Relaxed crystal structures

ZrTiGe (I4/mmm), relaxed in r2SCAN+rVV10:
{"group": "I4/mmm", "cell": {"a": 3.833, "c": 14.804}, "sites": [["Zr", "4e", 0, 0, 0.1786], ["Ti", "4c", 0, 0.5, 0], ["Ge", "4e", 0, 0, 0.3694]]}

ZrTiSi (I4/mmm), relaxed in r2SCAN+rVV10:
{"group": "I4/mmm", "cell": {"a": 3.795, "c": 14.684}, "sites": [["Zr", "4e", 0, 0, 0.1786], ["Ti", "4c", 0, 0.5, 0], ["Si", "4e", 0, 0, 0.3697]]}

ThZrAs (I4/mmm), relaxed in r2SCAN+rVV10:
{"group": "I4/mmm", "cell": {"a": 4.174, "c": 16.325}, "sites": [["Th", "4e", 0, 0, 0.1759], ["Zr", "4c", 0, 0.5, 0], ["As", "4e", 0, 0, 0.3754]]}

ThZrSn (I4/mmm), relaxed in r2SCAN+rVV10:
{"group": "I4/mmm", "cell": {"a": 4.365, "c": 17.213}, "sites": [["Th", "4e", 0, 0, 0.179], ["Zr", "4c", 0, 0.5, 0], ["Sn", "4e", 0, 0, 0.3749]]}

LaGe (Cmcm), no spin, relaxed in r2SCAN+rVV10:
{"group": "Cmcm", "cell": {"a": 4.613, "b": 11.304, "c": 4.106}, "sites": [["La", "4c", 0, 0.1386, 0.25], ["Ge", "4c", 0, 0.4226, 0.25]]}
